Relaxed structures from a DFT study of interstitial F in amorphous In2O3

They can include metastable forms and reference structures, such as a clean host or a free molecule. Learned potentials proposed many of the starting structures, and made any amorphous part.

A periodic cell (1 F, 72 In and 108 O atoms, charge -1), relaxed in r2SCAN:
181
Lattice="13.5484 0 0 0 13.5484 0 0 0 13.5484" pbc="T T T"
In 0.563 2.687 0.18
O 5.375 4.782 0.165
In 9.469 6.314 0.218
O 10.913 10.866 0.263
In 3.832 11.314 0.361
In 12.893 6.653 0.625
In 11.197 3.665 0.779
O 0.699 11.4 0.818
O 9.912 8.223 0.921
O 12.844 8.741 1.001
O 1.164 0.907 1.062
O 2.758 9.54 1.117
In 12.312 12.088 1.202
O 3.014 6.347 1.256
In 4.356 8.058 1.301
O 5.651 10.967 1.287
In 9.206 10.23 1.416
O 11.203 5.687 1.475
O 4.451 2.311 1.595
In 3.693 4.349 1.647
O 8.234 12.345 1.649
In 9.332 0.565 1.696
O 7.138 3.02 1.743
In 3.107 0.694 1.831
In 6.666 5.173 1.808
O 6.267 7.278 1.8
O 12.928 3.09 1.991
O 8.682 5.403 2.032
O 10.215 2.482 2.125
O 0.428 6.058 2.258
O 3.056 12.153 2.26
O 11.277 13.488 2.363
In 1.604 10.738 2.709
In 12.232 9.177 2.965
In 6.595 11.794 2.999
In 6.105 1.848 3.136
O 2.274 3.825 3.098
O 7.794 9.963 3.054
O 13.02 11.212 3.116
O 5.345 13.475 3.055
O 5.15 4.8 3.181
In 1.857 7.166 3.151
O 10.463 10.236 3.248
In 10.155 6.33 3.287
In 11.962 1.73 3.399
O 3.666 8.075 3.359
O 8.173 1.186 3.49
In 0.315 4.405 3.458
In 7.003 8.116 3.493
In 8.941 3.277 3.586
O 0.75 8.92 3.615
O 2.77 0.832 3.942
O 11.766 7.423 3.981
In 3.773 12.544 4.304
O 10.36 4.643 4.447
O 8.697 7.344 4.367
O 5.25 10.844 4.37
In 3.137 2.785 4.649
O 13.079 0.473 4.667
O 2.564 10.763 4.674
In 12.178 12.201 4.737
O 12.932 3.157 4.779
In 9.08 10.604 4.764
O 5.148 2.379 4.897
O 7.454 3.901 4.904
O 1.003 6.139 4.941
O 7.627 12.218 4.9
O 10.33 1.927 4.987
O 5.826 7.442 5.07
In 4.284 9.074 5.085
In 5.746 5.256 5.154
In 8.942 0.342 5.362
O 10.282 12.211 5.515
In 1.048 9.614 5.639
In 12.536 6.856 5.797
In 11.283 3.609 6.028
O 3.878 4.659 5.975
O 13.526 11.312 6.041
O 1.834 2.749 6.24
O 7.918 9.587 6.151
In 6.121 11.363 6.233
In 0.214 1.487 6.303
O 2.604 8.312 6.314
O 4.655 12.995 6.303
In 2.583 6.219 6.385
In 8.349 7.448 6.412
O 13.038 8.636 6.646
In 5.588 1.493 6.688
O 7.64 1.193 6.81
O 7.093 5.72 6.909
In 7.891 3.668 6.95
O 10.42 7.366 7.003
O 4.971 9.736 6.979
O 12.303 5.268 7.089
F 12.269 13.213 7.477
O 12.474 2.57 7.592
O 9.828 3.825 7.615
O 1.261 0.262 7.809
O 6.134 3.224 7.883
In 2.951 3.337 7.887
O 4.006 1.556 7.999
O 1.782 5.204 7.983
In 0.42 11.844 7.97
O 7.064 11.868 7.997
In 3.317 13.15 7.95
In 11.512 9.027 8.09
O 4.156 6.852 8.241
O 9.894 10.389 8.238
O 2.408 11.1 8.167
O 9.751 0.431 8.279
In 3.459 8.959 8.272
In 7.839 9.967 8.314
O 7.799 7.878 8.423
In 10.745 5.887 8.55
In 10.766 12.24 8.63
In 13.534 4.318 8.667
In 6.181 6.425 8.733
In 7.762 0.079 8.819
O 12.44 10.807 8.936
In 10.765 2.263 8.964
O 12.036 7.458 9.322
O 1.365 2.837 9.412
O 1.817 8.051 9.523
O 3.767 4.011 9.692
O 11.691 4.249 9.725
In 2.722 6.131 9.72
In 0.604 0.956 9.842
O 6.398 1.068 10.044
In 5.703 3.058 9.969
O 9.258 5.977 9.955
O 4.15 9.812 10.015
O 3.595 13.09 10.028
O 12.1 1.045 10.096
O 0.779 12.387 10.198
O 6.515 4.957 10.271
O 7.54 9.88 10.4
In 2.726 11.238 10.35
O 9.324 2.489 10.458
O 0.581 5.515 10.524
O 6.194 7.571 10.555
In 0.048 7.652 10.692
In 8.391 7.77 10.68
O 10.786 12.2 10.801
O 8.152 12.796 10.801
In 12.675 11.441 11.064
In 8.562 4.438 11.191
In 2.712 3.012 11.279
O 9.984 9.059 11.259
In 5.659 9.512 11.373
In 9.106 10.999 11.361
In 4.912 0.091 11.538
In 12.175 4.855 11.641
O 3.567 5.879 11.595
In 8.122 1.168 11.687
O 4.586 2.224 11.726
O 1.343 1.444 11.797
O 13.075 9.569 11.763
In 11.364 0.78 12.011
O 7.277 3.055 12.09
In 5.636 6.242 12.107
O 5.262 11.506 12.129
O 11.857 6.921 12.307
O 2.221 11.087 12.325
O 7.91 6.337 12.384
O 10.21 4.6 12.653
O 1.027 7.547 12.692
O 12.788 12.92 12.716
O 12.188 2.59 12.768
O 5.033 8.2 12.903
In 11.265 8.939 12.905
O 6.484 0.501 13.032
In 2.036 5.783 12.968
In 1.393 13.118 12.968
O 9.636 0.762 13.149
O 8.137 10.463 13.123
O 0.011 4.822 13.246
O 2.447 3.704 13.328
In 1.058 9.544 13.333
O 3.515 13.374 13.326
In 5.847 2.614 13.512
In 6.875 12.027 13.486

A periodic cell (1 F, 72 In and 108 O atoms, charge -1), relaxed in HSE06:
181
Lattice="13.5484 0 0 0 13.5484 0 0 0 13.5484" pbc="T T T"
In 0.555 2.699 0.185
O 5.378 4.779 0.15
In 9.464 6.319 0.217
O 10.94 10.846 0.298
In 3.828 11.317 0.362
In 12.886 6.64 0.638
In 11.187 3.666 0.791
O 0.692 11.382 0.838
O 9.899 8.23 0.87
O 1.189 0.929 1.04
O 12.85 8.715 1.015
O 2.768 9.547 1.097
O 3.006 6.319 1.24
In 12.316 12.079 1.219
In 4.33 8.027 1.291
O 5.644 11.008 1.286
In 9.211 10.226 1.408
O 11.194 5.681 1.484
O 4.441 2.304 1.567
In 3.697 4.341 1.645
In 9.338 0.576 1.679
O 7.111 3.005 1.715
O 8.234 12.364 1.665
In 3.109 0.689 1.827
In 6.666 5.156 1.788
O 6.227 7.259 1.809
O 12.924 3.089 2
O 8.658 5.467 2.012
O 10.193 2.502 2.141
O 0.426 6.044 2.267
O 3.042 12.155 2.256
O 11.297 13.537 2.3
In 1.596 10.737 2.708
In 12.222 9.164 2.964
O 7.784 9.946 3.032
In 6.593 11.782 3.003
In 6.094 1.837 3.107
O 2.289 3.822 3.11
O 12.996 11.212 3.141
O 5.354 13.466 3.059
O 5.166 4.783 3.162
In 1.823 7.167 3.167
O 10.437 10.166 3.232
In 10.144 6.301 3.302
O 3.619 8.074 3.343
In 11.953 1.732 3.403
O 8.163 1.185 3.488
In 0.331 4.386 3.454
In 7.024 8.091 3.466
O 0.731 8.926 3.618
In 8.956 3.224 3.669
O 2.787 0.829 3.929
O 11.749 7.407 3.987
In 3.776 12.538 4.292
O 8.684 7.312 4.38
O 5.24 10.841 4.372
O 10.335 4.633 4.474
O 13.058 0.495 4.696
In 3.149 2.771 4.651
In 9.075 10.592 4.735
O 2.55 10.76 4.652
O 12.912 3.174 4.774
In 12.219 12.205 4.788
O 5.152 2.361 4.874
O 7.454 3.92 4.932
O 7.619 12.178 4.895
O 10.317 1.919 4.992
O 0.993 6.143 4.95
O 5.802 7.449 5.011
In 5.738 5.285 5.124
In 4.274 9.065 5.06
In 8.925 0.311 5.337
O 10.283 12.213 5.418
In 1.053 9.608 5.634
In 12.529 6.865 5.8
O 3.888 4.689 5.948
In 11.283 3.613 6.043
O 0.015 11.312 6.067
O 1.839 2.751 6.229
O 7.976 9.578 6.163
In 6.098 11.357 6.238
In 0.212 1.512 6.317
O 2.598 8.299 6.311
O 4.636 12.978 6.297
In 2.572 6.208 6.381
In 8.374 7.466 6.424
O 13.02 8.651 6.623
In 5.61 1.496 6.66
O 7.615 1.061 6.799
O 7.071 5.767 6.906
O 4.94 9.726 6.949
In 7.891 3.769 6.971
O 10.425 7.379 7.034
O 12.302 5.285 7.1
F 12.251 13.185 7.492
O 12.46 2.579 7.597
O 9.826 3.828 7.612
O 1.25 0.276 7.817
O 4.005 1.56 7.93
O 6.198 3.172 7.89
In 2.916 3.306 7.91
In 3.314 13.163 7.942
O 1.797 5.19 7.986
O 7.046 11.827 7.999
In 0.432 11.853 7.992
In 11.534 9.052 8.098
O 2.413 11.125 8.191
O 9.755 0.429 8.329
O 4.164 6.864 8.268
In 3.461 8.959 8.27
In 7.883 9.972 8.321
O 9.924 10.414 8.268
O 7.799 7.892 8.428
In 10.768 5.921 8.578
In 13.532 4.338 8.682
In 6.181 6.457 8.743
In 10.777 12.261 8.713
In 7.749 0.051 8.791
In 10.749 2.27 8.979
O 12.462 10.817 8.957
O 12.051 7.493 9.333
O 1.337 2.838 9.406
O 1.818 8.039 9.505
O 3.765 3.957 9.7
O 11.7 4.275 9.737
In 2.724 6.134 9.714
In 0.575 0.968 9.848
O 6.41 1.06 10.034
In 5.724 3.052 9.97
O 9.268 5.989 9.96
O 4.13 9.801 10.023
O 3.637 13.086 10.009
O 12.08 1.059 10.125
O 6.511 4.962 10.244
O 0.783 12.41 10.2
O 7.537 9.878 10.404
In 2.749 11.262 10.358
O 9.316 2.53 10.454
O 0.579 5.534 10.514
O 6.209 7.574 10.57
In 0.071 7.662 10.693
In 8.392 7.771 10.69
O 8.203 12.807 10.759
O 10.816 12.165 10.851
In 12.712 11.438 11.082
In 8.558 4.451 11.194
In 2.727 2.982 11.29
O 9.963 9.059 11.282
In 5.649 9.51 11.365
In 9.097 10.998 11.359
In 4.931 0.083 11.531
In 12.165 4.89 11.648
O 3.564 5.886 11.578
In 8.133 1.173 11.65
O 4.596 2.205 11.726
O 1.349 1.437 11.779
O 13.081 9.569 11.777
In 11.386 0.772 12.05
O 7.266 3.052 12.056
In 5.63 6.249 12.106
O 5.265 11.498 12.133
O 11.873 6.93 12.319
O 2.197 11.102 12.317
O 7.914 6.324 12.376
O 10.218 4.611 12.662
O 1.042 7.553 12.685
O 12.809 12.914 12.729
O 12.187 2.577 12.81
O 5.04 8.197 12.906
In 11.269 8.939 12.902
O 6.502 0.494 13.001
In 2.038 5.785 12.952
In 1.402 13.128 12.97
O 9.632 0.782 13.133
O 8.157 10.518 13.133
O 0.004 4.83 13.236
O 2.427 3.709 13.305
In 1.059 9.541 13.34
O 3.515 13.36 13.321
In 5.854 2.612 13.493
In 6.87 12.042 13.504

A periodic cell (72 In and 108 O atoms), relaxed in r2SCAN:
180
Lattice="13.5484 0 0 0 13.5484 0 0 0 13.5484" pbc="T T T"
In 0.544 2.702 0.139
O 5.37 4.782 0.113
In 9.456 6.341 0.187
O 10.933 10.863 0.315
In 3.809 11.325 0.35
In 12.879 6.665 0.585
In 11.19 3.688 0.724
O 0.71 11.413 0.782
O 9.9 8.242 0.948
O 1.179 0.945 1.039
O 12.846 8.75 0.975
O 2.746 9.554 1.104
O 3 6.359 1.231
In 12.332 12.129 1.172
In 4.335 8.063 1.291
O 5.615 10.963 1.302
O 11.185 5.708 1.431
In 9.213 10.273 1.436
O 4.459 2.331 1.541
In 9.305 0.595 1.648
In 3.685 4.362 1.598
O 7.137 3.027 1.666
O 8.206 12.376 1.659
In 3.114 0.729 1.82
In 6.658 5.183 1.756
O 6.25 7.288 1.772
O 12.909 3.115 1.953
O 8.67 5.42 2.01
O 10.198 2.502 2.064
O 0.411 6.092 2.224
O 3.035 12.186 2.239
O 11.255 13.499 2.346
In 1.598 10.755 2.684
In 12.213 9.203 2.924
In 6.565 11.823 3.006
O 5.317 13.513 3.017
In 6.103 1.883 3.092
O 2.258 3.866 3.053
O 5.146 4.798 3.134
In 1.816 7.204 3.148
O 7.785 9.997 3.052
O 13.029 11.235 3.067
In 10.144 6.381 3.248
O 3.632 8.096 3.345
O 10.474 10.302 3.279
O 8.161 1.229 3.449
In 11.926 1.77 3.357
In 0.296 4.441 3.417
In 7.005 8.134 3.45
In 8.941 3.327 3.537
O 0.721 8.963 3.621
O 2.749 0.893 3.928
O 11.751 7.466 3.965
In 3.735 12.592 4.282
O 10.381 4.681 4.378
O 8.688 7.38 4.355
O 5.196 10.879 4.352
In 3.155 2.863 4.603
In 12.094 12.221 4.605
O 12.993 0.5 4.66
O 12.931 3.189 4.748
O 2.498 10.838 4.673
In 9.051 10.646 4.766
O 10.31 1.989 4.929
O 5.155 2.422 4.857
O 7.453 3.964 4.856
O 0.961 6.179 4.928
O 7.589 12.257 4.891
O 5.818 7.488 5.033
In 5.737 5.31 5.098
In 4.251 9.095 5.064
In 8.945 0.385 5.309
O 10.254 12.264 5.477
In 0.982 9.717 5.632
In 12.505 6.951 5.803
O 3.872 4.716 5.929
In 11.262 3.662 5.982
O 13.395 11.427 6.056
In 0.239 1.595 6.18
O 1.858 2.815 6.201
O 7.92 9.639 6.176
In 6.074 11.391 6.208
O 2.545 8.367 6.284
O 4.604 13.029 6.274
In 2.558 6.263 6.352
In 8.313 7.501 6.399
In 5.535 1.515 6.643
O 7.608 1.236 6.724
O 12.976 8.749 6.661
In 7.856 3.72 6.907
O 7.058 5.757 6.882
O 10.39 7.454 6.994
O 4.944 9.749 6.954
O 12.277 5.323 7.064
O 12.455 2.572 7.535
O 9.803 3.87 7.559
O 1.082 0.282 7.757
O 3.94 1.572 7.947
O 6.125 3.204 7.869
In 2.949 3.387 7.866
In 3.24 13.185 7.903
O 1.77 5.236 7.955
In 0.397 11.84 7.978
O 6.977 11.912 7.975
O 9.843 0.471 8.05
In 11.417 9.148 8.096
O 2.372 11.138 8.124
O 4.119 6.875 8.207
In 3.425 8.975 8.234
In 7.756 10.019 8.334
O 7.755 7.919 8.415
In 10.735 5.955 8.523
O 9.8 10.472 8.451
In 7.76 0.165 8.619
In 13.516 4.353 8.621
In 6.144 6.449 8.705
In 10.751 2.311 8.892
O 12.309 11.036 8.924
In 10.563 12.365 8.996
O 11.993 7.563 9.292
O 1.331 2.862 9.374
O 1.79 8.091 9.495
O 3.771 4.015 9.672
O 11.672 4.262 9.676
In 2.689 6.168 9.695
In 0.551 0.997 9.821
O 9.25 5.998 9.924
O 12.01 0.884 9.985
O 6.433 1.034 9.999
In 5.724 3.054 9.964
O 4.14 9.832 9.965
O 3.59 13.112 9.972
O 6.504 4.977 10.229
O 0.81 12.418 10.17
In 2.74 11.263 10.326
O 9.314 2.502 10.374
O 7.474 9.909 10.424
O 8.507 12.851 10.423
O 0.527 5.556 10.465
O 6.156 7.58 10.534
In 0.017 7.683 10.659
In 8.35 7.773 10.657
In 8.55 4.45 11.15
In 12.76 11.474 11.104
O 10.836 12.134 11.083
In 2.713 3.028 11.248
O 9.926 9.038 11.294
In 5.603 9.506 11.366
In 9.066 10.97 11.359
In 4.896 0.087 11.498
In 8.128 1.135 11.553
In 12.151 4.893 11.591
O 3.535 5.884 11.557
O 4.582 2.212 11.689
O 13.067 9.577 11.741
O 1.329 1.467 11.757
In 11.346 0.754 11.998
O 7.252 3.031 11.978
In 5.609 6.242 12.074
O 5.253 11.51 12.116
O 11.837 6.949 12.276
O 2.216 11.099 12.294
O 7.89 6.335 12.36
O 10.196 4.618 12.606
O 12.168 2.575 12.712
O 1.01 7.555 12.657
O 12.838 12.981 12.722
O 6.526 0.47 12.92
O 4.991 8.194 12.885
In 11.249 8.963 12.905
In 2.023 5.8 12.951
In 1.423 13.153 12.958
O 9.583 0.75 13.085
O 8.137 10.518 13.139
O 13.53 4.825 13.2
O 2.431 3.72 13.29
In 1.057 9.546 13.313
O 3.533 13.389 13.302
In 5.866 2.614 13.456
In 6.83 12.031 13.529

A periodic cell (72 In and 108 O atoms), relaxed in HSE06:
180
Lattice="13.5484 0 0 0 13.5484 0 0 0 13.5484" pbc="T T T"
In 0.537 2.72 0.15
O 5.376 4.782 0.101
In 9.449 6.346 0.186
O 10.947 10.845 0.333
In 3.804 11.332 0.354
In 12.874 6.657 0.601
In 11.178 3.69 0.737
O 0.696 11.4 0.805
O 9.888 8.248 0.889
O 1.201 0.97 1.018
O 12.849 8.73 0.988
O 2.752 9.565 1.086
O 2.999 6.334 1.212
In 12.325 12.115 1.184
In 4.308 8.039 1.28
O 5.609 11.005 1.296
O 11.178 5.705 1.44
In 9.21 10.261 1.42
O 4.452 2.325 1.518
In 9.314 0.598 1.633
In 3.689 4.356 1.6
O 7.115 3.021 1.66
In 6.655 5.178 1.743
O 8.205 12.39 1.666
In 3.114 0.729 1.817
O 6.211 7.278 1.783
O 12.902 3.117 1.964
O 8.647 5.481 1.988
O 10.175 2.519 2.075
O 0.415 6.082 2.237
O 3.02 12.192 2.236
O 11.274 13.544 2.288
In 1.585 10.762 2.684
In 12.2 9.191 2.926
O 7.772 9.979 3.028
In 6.563 11.81 3.006
O 5.327 13.501 3.025
In 6.09 1.87 3.07
O 2.271 3.856 3.063
O 5.158 4.791 3.117
O 12.998 11.236 3.09
In 1.782 7.212 3.173
In 10.133 6.349 3.264
O 3.585 8.104 3.33
O 10.44 10.225 3.252
O 8.151 1.223 3.445
In 11.915 1.773 3.362
In 0.313 4.421 3.413
In 7.021 8.113 3.429
In 8.939 3.277 3.598
O 0.699 8.973 3.625
O 2.77 0.892 3.916
O 11.736 7.447 3.97
In 3.738 12.588 4.272
O 10.345 4.662 4.4
O 8.672 7.344 4.365
O 5.186 10.876 4.355
In 3.163 2.852 4.609
O 12.982 0.526 4.686
O 12.912 3.207 4.747
In 9.048 10.631 4.735
O 2.477 10.845 4.653
In 12.144 12.23 4.659
O 5.154 2.404 4.838
O 10.301 1.972 4.931
O 7.448 3.973 4.879
O 0.957 6.187 4.942
O 7.588 12.215 4.881
O 5.793 7.49 4.978
In 4.25 9.083 5.043
In 5.729 5.33 5.072
In 8.927 0.356 5.283
O 10.257 12.259 5.397
In 0.991 9.711 5.629
In 12.503 6.953 5.803
O 3.877 4.745 5.893
In 11.253 3.662 5.993
O 13.426 11.421 6.086
In 0.226 1.622 6.2
O 1.858 2.817 6.194
O 7.973 9.624 6.179
In 6.058 11.386 6.21
O 2.546 8.356 6.284
O 4.597 13.014 6.271
In 2.553 6.252 6.355
In 8.339 7.509 6.409
In 5.556 1.516 6.619
O 12.966 8.756 6.637
O 7.589 1.125 6.714
In 7.856 3.793 6.921
O 7.042 5.793 6.879
O 4.92 9.744 6.929
O 10.396 7.461 7.02
O 12.272 5.339 7.073
O 12.435 2.585 7.537
O 9.797 3.858 7.553
O 1.079 0.298 7.766
O 3.941 1.572 7.885
O 6.182 3.157 7.87
In 2.9 3.344 7.901
In 3.253 13.19 7.903
O 1.785 5.222 7.961
In 0.417 11.858 7.998
O 6.983 11.875 7.968
O 9.852 0.462 8.094
In 11.443 9.165 8.094
O 2.381 11.166 8.148
O 4.127 6.883 8.234
In 3.434 8.974 8.235
In 7.796 10.014 8.334
O 7.753 7.925 8.416
O 9.828 10.473 8.455
In 7.756 0.131 8.614
In 13.509 4.377 8.636
In 10.759 5.991 8.551
In 6.146 6.468 8.713
In 10.74 2.314 8.904
O 12.322 11.062 8.92
In 10.559 12.362 9.031
O 12.011 7.598 9.302
O 1.296 2.867 9.368
O 1.789 8.084 9.478
O 3.768 3.948 9.684
O 11.677 4.291 9.689
In 2.685 6.176 9.691
In 0.534 1.006 9.831
O 9.256 6.006 9.925
O 12.007 0.921 10.027
O 6.455 1.031 9.994
In 5.741 3.047 9.957
O 4.116 9.821 9.98
O 3.632 13.108 9.962
O 6.502 4.974 10.205
O 0.811 12.435 10.173
In 2.76 11.286 10.34
O 9.313 2.529 10.376
O 7.473 9.905 10.421
O 8.525 12.844 10.418
O 0.522 5.58 10.456
O 6.17 7.578 10.546
In 0.037 7.699 10.665
In 8.35 7.769 10.664
In 12.774 11.481 11.106
O 10.847 12.111 11.095
In 8.552 4.46 11.151
In 2.736 3.001 11.274
O 9.908 9.034 11.308
In 5.597 9.504 11.359
In 9.061 10.963 11.357
In 4.912 0.081 11.504
In 8.14 1.144 11.535
O 3.531 5.884 11.538
In 12.148 4.929 11.598
O 1.343 1.463 11.741
O 4.603 2.197 11.694
O 13.07 9.589 11.748
In 11.367 0.757 12.033
O 7.259 3.033 11.968
In 5.604 6.248 12.073
O 5.25 11.502 12.121
O 7.896 6.324 12.35
O 11.862 6.962 12.285
O 2.19 11.12 12.292
O 10.209 4.633 12.612
O 1.028 7.569 12.651
O 12.848 12.972 12.729
O 12.171 2.567 12.759
O 6.543 0.464 12.9
In 2.027 5.809 12.937
O 4.999 8.191 12.885
In 11.253 8.963 12.898
In 1.424 13.165 12.963
O 9.588 0.767 13.072
O 8.149 10.562 13.141
O 13.529 4.84 13.194
O 2.414 3.73 13.275
In 1.053 9.551 13.32
O 3.529 13.38 13.299
In 5.878 2.62 13.445
In 6.829 12.045 13.536
